Relaxed structures: P-3m1 PdTe2(0001) on Fm-3m TiN(100)

3 cells of PdTe2(0001) on 5 of TiN(100), with [11-20] along [001]; the film is strained by +4.4% and +0.4% in the plane and −2.9% along its normal. The learned potential PET-MAD placed the film on the substrate, for up to three pairs of terminations. DFT then relaxed up to 6 Å on each side of the interface, with the rest of the substrate held and the rest of the film rigid, and the same atoms of each slab alone.

The interface (30 N, 9 Pd, 18 Te and 30 Ti atoms), relaxed in r2SCAN+rVV10:
87
Lattice="2.9929 2.9929 0 -8.9787 5.9858 0 0 0 40.32" pbc="T T F"
N -2.991 2.993 7.134
N 0.001 2.993 7.134
N -8.977 5.985 7.134
N -5.984 5.985 7.134
N -2.992 5.985 7.134
Ti -1.496 1.494 7.316
Ti -4.489 4.487 7.316
Ti -1.496 4.487 7.316
Ti -7.482 7.48 7.316
Ti -4.489 7.48 7.316
N -1.497 1.495 9.297
Ti -2.995 2.991 9.318
Ti -0.002 2.991 9.318
Ti 2.991 2.991 9.318
N -4.49 4.488 9.297
N -1.497 4.488 9.297
Ti -5.988 5.984 9.318
Ti -2.995 5.984 9.318
N -7.482 7.48 9.297
N -4.49 7.48 9.297
Ti -1.499 1.496 11.398
Ti 1.494 1.496 11.398
N -2.993 2.992 11.427
N 0 2.992 11.427
N 2.992 2.992 11.427
Ti -4.492 4.489 11.398
Ti -1.499 4.489 11.398
N -5.986 5.984 11.427
N -2.993 5.984 11.427
Ti -4.492 7.482 11.398
N -1.5 1.498 13.511
N 1.493 1.497 13.496
Ti 2.987 2.996 13.54
N -4.49 4.487 13.509
N -1.499 4.489 13.516
Ti -5.985 5.982 13.539
N -4.491 7.481 13.494
Ti -2.995 2.993 13.552
Ti -0.004 2.994 13.551
Ti -2.993 5.983 13.55
Ti -1.519 1.516 15.644
Ti 1.486 1.504 15.605
N 2.985 2.997 15.649
Ti -4.475 4.471 15.638
N -5.986 5.981 15.646
Ti -4.484 7.472 15.599
N -2.995 2.992 15.683
N -0.008 2.998 15.68
Ti -1.5 4.489 15.656
N -2.991 5.98 15.683
Ti -5.991 5.984 17.638
Ti -5.983 8.973 17.647
N -1.49 1.487 17.749
Ti 0.016 2.976 17.744
N -4.505 4.5 17.748
Ti -3.018 6.005 17.744
N -7.457 7.454 17.685
N -4.519 7.505 17.669
Ti -3.002 2.999 17.772
N -1.499 4.488 17.775
Te 0.778 2.208 20.537
Te -3.923 6.939 20.562
Te -3.076 3.074 20.666
Pd -5.789 8.781 21.752
Pd -0.792 3.782 21.981
Pd -4.734 4.746 21.971
Te -6.463 6.476 23.168
Te -1.444 1.447 23.279
Te -2.457 5.463 23.335
Te 0.857 2.115 25.576
Te -3.134 3.112 25.576
Te -4.132 7.103 25.576
Pd -0.823 3.794 26.889
Pd -4.814 4.792 26.889
Pd -5.811 8.783 26.889
Te -1.504 1.483 28.202
Te -2.502 5.473 28.202
Te -6.492 6.471 28.202
Te 0.784 2.189 30.592
Te -3.207 3.187 30.592
Te -4.204 7.178 30.592
Pd -0.899 3.872 31.889
Pd -4.89 4.87 31.889
Pd -5.887 8.86 31.889
Te -1.589 1.569 33.196
Te -2.586 5.559 33.196
Te -6.577 6.557 33.196

The strained slab of P-3m1 PdTe2(0001) alone (9 Pd and 18 Te atoms), relaxed in r2SCAN+rVV10:
27
Lattice="2.9929 2.9929 0 -8.9787 5.9858 0 0 0 25.92" pbc="T T F"
Te 0.907 2.084 6.658
Te -3.084 3.081 6.658
Te -4.083 7.072 6.657
Pd -0.781 3.77 7.963
Pd -4.772 4.767 7.963
Pd -5.771 8.758 7.963
Te -1.468 1.461 9.257
Te -2.464 5.452 9.256
Te -6.456 6.448 9.257
Te 0.83 2.174 11.643
Te -3.161 3.171 11.643
Te -4.159 7.162 11.643
Pd -0.85 3.853 12.956
Pd -4.841 4.851 12.956
Pd -5.838 8.842 12.956
Te -1.531 1.542 14.268
Te -2.529 5.533 14.268
Te -6.519 6.53 14.268
Te 0.757 2.249 16.659
Te -3.234 3.246 16.659
Te -4.231 7.237 16.659
Pd -0.926 3.931 17.956
Pd -4.917 4.929 17.956
Pd -5.914 8.919 17.956
Te -1.616 1.628 19.262
Te -2.614 5.619 19.262
Te -6.604 6.616 19.262
